Relaxed crystal structures

Ta3GeSi5 (C2), relaxed in r2SCAN:
{"group": "C2", "cell": {"a": 4.807, "b": 8.34, "c": 6.588, "beta": 90.09}, "sites": [["Ta", "2a", 0, 0, 0], ["Ta", "4c", 0.2474, 0.7498, 0.3365], ["Ge", "2a", 0, 0.3387, 0], ["Si", "2a", 0, 0.6596, 0], ["Si", "4c", 0.2379, 0.5788, 0.6676], ["Si", "4c", 0.2409, 0.4237, 0.3372]]}

Hf8GeSi7 (Pm), relaxed in r2SCAN:
{"group": "Pm", "cell": {"a": 6.882, "b": 7.572, "c": 5.239, "beta": 89.96}, "sites": [["Hf", "1a", 0.1818, 0, 0.1315], ["Hf", "1b", 0.179, 0.5, 0.125], ["Hf", "1a", 0.6777, 0, 0.3729], ["Hf", "1b", 0.6776, 0.5, 0.374], ["Hf", "2c", 0.3306, 0.2525, 0.6248], ["Hf", "2c", 0.8247, 0.2524, 0.8736], ["Ge", "1a", 0.0487, 0, 0.6476], ["Si", "1b", 0.046, 0.5, 0.6384], ["Si", "1a", 0.5459, 0, 0.8605], ["Si", "1b", 0.5456, 0.5, 0.8612], ["Si", "2c", 0.4603, 0.2502, 0.1384], ["Si", "2c", 0.9587, 0.2524, 0.3558]]}

Re7NiSi8 (R3), relaxed in r2SCAN:
{"group": "R3", "cell": {"a": 6.722, "c": 16.376}, "sites": [["Ni", "3a", 0, 0, 0.0675], ["Re", "3a", 0, 0, 0.5642], ["Re", "9b", 0.9134, 0.3352, 0.1399], ["Re", "9b", 0.9253, 0.3532, 0.642], ["Si", "3a", 0, 0, 0.4203], ["Si", "3a", 0, 0, 0.9249], ["Si", "9b", 0.3835, 0.2856, 0.0192], ["Si", "9b", 0.3877, 0.2848, 0.5227]]}

Os7Si8 (R3), relaxed in r2SCAN:
{"group": "R3", "cell": {"a": 6.615, "c": 16.297}, "sites": [["Os", "3a", 0, 0, 0.5642], ["Os", "9b", 0.9184, 0.3364, 0.1423], ["Os", "9b", 0.9287, 0.3533, 0.6415], ["Si", "3a", 0, 0, 0.4177], ["Si", "3a", 0, 0, 0.9295], ["Si", "9b", 0.3717, 0.2763, 0.0233], ["Si", "9b", 0.3967, 0.2834, 0.5209]]}

OsSi (P213), relaxed in r2SCAN:
{"group": "P2_13", "cell": {"a": 4.758}, "sites": [["Os", "4a", 0.1236, 0.1236, 0.1236], ["Si", "4a", 0.8355, 0.8355, 0.8355]]}

Zr8GeSi7 (Pm), relaxed in r2SCAN:
{"group": "Pm", "cell": {"a": 7.021, "b": 7.612, "c": 5.328, "beta": 89.97}, "sites": [["Zr", "1a", 0.1818, 0, 0.1315], ["Zr", "1b", 0.1796, 0.5, 0.1261], ["Zr", "1a", 0.6783, 0, 0.3762], ["Zr", "1b", 0.6783, 0.5, 0.3771], ["Zr", "2c", 0.3303, 0.252, 0.6261], ["Zr", "2c", 0.8251, 0.252, 0.877], ["Ge", "1a", 0.0482, 0, 0.6466], ["Si", "1b", 0.0457, 0.5, 0.6383], ["Si", "1a", 0.5458, 0, 0.8649], ["Si", "1b", 0.5455, 0.5, 0.8654], ["Si", "2c", 0.4611, 0.2501, 0.1384], ["Si", "2c", 0.9595, 0.2526, 0.3602]]}

Zr8GeSi7 (Pm), relaxed in PBEsol:
{"group": "Pm", "cell": {"a": 6.956, "b": 7.57, "c": 5.289, "beta": 89.97}, "sites": [["Zr", "1a", 0.1818, 0, 0.1315], ["Zr", "1b", 0.1798, 0.5, 0.1263], ["Zr", "1a", 0.6788, 0, 0.3752], ["Zr", "1b", 0.6786, 0.5, 0.3762], ["Zr", "2c", 0.3301, 0.252, 0.6264], ["Zr", "2c", 0.8255, 0.252, 0.8759], ["Ge", "1a", 0.0484, 0, 0.647], ["Si", "1b", 0.046, 0.5, 0.6393], ["Si", "1a", 0.5461, 0, 0.8629], ["Si", "1b", 0.5458, 0.5, 0.8637], ["Si", "2c", 0.4612, 0.2501, 0.1396], ["Si", "2c", 0.9597, 0.2524, 0.3588]]}

Zr8GeSi7 (C2), relaxed in r2SCAN:
{"group": "C2", "cell": {"a": 8.435, "b": 9.969, "c": 7.553, "beta": 116.59}, "sites": [["Zr", "2a", 0, 0.139, 0], ["Zr", "2b", 0, 0.1429, 0.5], ["Zr", "4c", 0.5003, 0.1431, 0.7491], ["Zr", "4c", 0.2478, 0.8524, 0.1264], ["Zr", "4c", 0.2482, 0.8517, 0.6216], ["Ge", "2a", 0, 0.4154, 0], ["Si", "2b", 0, 0.4197, 0.5], ["Si", "4c", 0.5014, 0.4195, 0.7501], ["Si", "4c", 0.252, 0.5777, 0.1264], ["Si", "4c", 0.2501, 0.5753, 0.6247]]}

Y8GeSi7 (C2), relaxed in r2SCAN:
{"group": "C2", "cell": {"a": 8.818, "b": 10.58, "c": 8.577, "beta": 119.09}, "sites": [["Y", "2a", 0, 0.1376, 0], ["Y", "2b", 0, 0.14, 0.5], ["Y", "4c", 0.5, 0.1396, 0.7502], ["Y", "4c", 0.2486, 0.859, 0.1253], ["Y", "4c", 0.2485, 0.8589, 0.6232], ["Ge", "2a", 0, 0.4186, 0], ["Si", "2b", 0, 0.4235, 0.5], ["Si", "4c", 0.5002, 0.424, 0.7498], ["Si", "4c", 0.2533, 0.5774, 0.1268], ["Si", "4c", 0.2496, 0.575, 0.6246]]}

Ti8GeSi7 (Pm), relaxed in r2SCAN:
{"group": "Pm", "cell": {"a": 6.532, "b": 7.287, "c": 5.003, "beta": 89.97}, "sites": [["Ti", "1a", 0.185, 0, 0.135], ["Ti", "1b", 0.1818, 0.5, 0.128], ["Ti", "1a", 0.6799, 0, 0.3712], ["Ti", "1b", 0.6799, 0.5, 0.3728], ["Ti", "2c", 0.3326, 0.2527, 0.6274], ["Ti", "2c", 0.8262, 0.2527, 0.8719], ["Ge", "1a", 0.0522, 0, 0.6539], ["Si", "1b", 0.0492, 0.5, 0.6443], ["Si", "1a", 0.5493, 0, 0.8559], ["Si", "1b", 0.5488, 0.5, 0.8568], ["Si", "2c", 0.4614, 0.2501, 0.1443], ["Si", "2c", 0.9597, 0.2523, 0.3513]]}

Zr8GeSi7 (Cm), relaxed in r2SCAN:
{"group": "Cm", "cell": {"a": 10.655, "b": 7.612, "c": 7.022, "beta": 89.97}, "sites": [["Zr", "2a", 0.0609, 0, 0.1776], ["Zr", "2a", 0.5645, 0, 0.181], ["Zr", "2a", 0.1865, 0, 0.6769], ["Zr", "2a", 0.6868, 0, 0.677], ["Zr", "4b", 0.3114, 0.2519, 0.329], ["Zr", "4b", 0.4369, 0.252, 0.8238], ["Ge", "2a", 0.3212, 0, 0.0469], ["Si", "2a", 0.8178, 0, 0.0444], ["Si", "2a", 0.4308, 0, 0.5448], ["Si", "2a", 0.931, 0, 0.5439], ["Si", "4b", 0.0675, 0.2495, 0.4597], ["Si", "4b", 0.1785, 0.2525, 0.9582]]}

Th8GeSi7 (Cm), relaxed in r2SCAN:
{"group": "Cm", "cell": {"a": 11.844, "b": 8.343, "c": 7.957, "beta": 89.94}, "sites": [["Th", "2a", 0.062, 0, 0.1752], ["Th", "2a", 0.564, 0, 0.18], ["Th", "2a", 0.1875, 0, 0.6778], ["Th", "2a", 0.6874, 0, 0.6755], ["Th", "4b", 0.312, 0.2513, 0.3185], ["Th", "4b", 0.4377, 0.2517, 0.8145], ["Ge", "2a", 0.3185, 0, 0.0372], ["Si", "2a", 0.8138, 0, 0.0347], ["Si", "2a", 0.4353, 0, 0.5354], ["Si", "2a", 0.9363, 0, 0.5335], ["Si", "4b", 0.0639, 0.2484, 0.4584], ["Si", "4b", 0.1829, 0.2547, 0.9569]]}

Zr8GeSi7 (P21/m), relaxed in r2SCAN:
{"group": "P2_1/m", "cell": {"a": 14.052, "b": 3.805, "c": 10.655, "beta": 89.96}, "sites": [["Zr", "2e", 0.0903, 0.25, 0.3167], ["Zr", "2e", 0.5875, 0.25, 0.3126], ["Zr", "2e", 0.0908, 0.25, 0.8107], ["Zr", "2e", 0.5873, 0.25, 0.8122], ["Zr", "2e", 0.3385, 0.25, 0.4378], ["Zr", "2e", 0.8377, 0.25, 0.4372], ["Zr", "2e", 0.3382, 0.25, 0.9374], ["Zr", "2e", 0.8337, 0.25, 0.938], ["Ge", "2e", 0.0242, 0.25, 0.076], ["Si", "2e", 0.5211, 0.25, 0.0685], ["Si", "2e", 0.0212, 0.25, 0.5694], ["Si", "2e", 0.5211, 0.25, 0.5684], ["Si", "2e", 0.2728, 0.25, 0.1823], ["Si", "2e", 0.77, 0.25, 0.1819], ["Si", "2e", 0.272, 0.25, 0.6812], ["Si", "2e", 0.7699, 0.25, 0.6812]]}

Zr8GeSi7 (P21/m), relaxed in r2SCAN:
{"group": "P2_1/m", "cell": {"a": 7.023, "b": 3.806, "c": 21.309, "beta": 89.97}, "sites": [["Zr", "2e", 0.1793, 0.25, 0.1589], ["Zr", "2e", 0.1765, 0.25, 0.4067], ["Zr", "2e", 0.176, 0.25, 0.6558], ["Zr", "2e", 0.1793, 0.25, 0.9047], ["Zr", "2e", 0.6768, 0.25, 0.2195], ["Zr", "2e", 0.6762, 0.25, 0.4688], ["Zr", "2e", 0.6756, 0.25, 0.718], ["Zr", "2e", 0.6679, 0.25, 0.9689], ["Ge", "2e", 0.0485, 0.25, 0.0379], ["Si", "2e", 0.0426, 0.25, 0.2853], ["Si", "2e", 0.0423, 0.25, 0.5342], ["Si", "2e", 0.0422, 0.25, 0.7835], ["Si", "2e", 0.5435, 0.25, 0.0917], ["Si", "2e", 0.5427, 0.25, 0.3413], ["Si", "2e", 0.5422, 0.25, 0.5904], ["Si", "2e", 0.5413, 0.25, 0.8401]]}
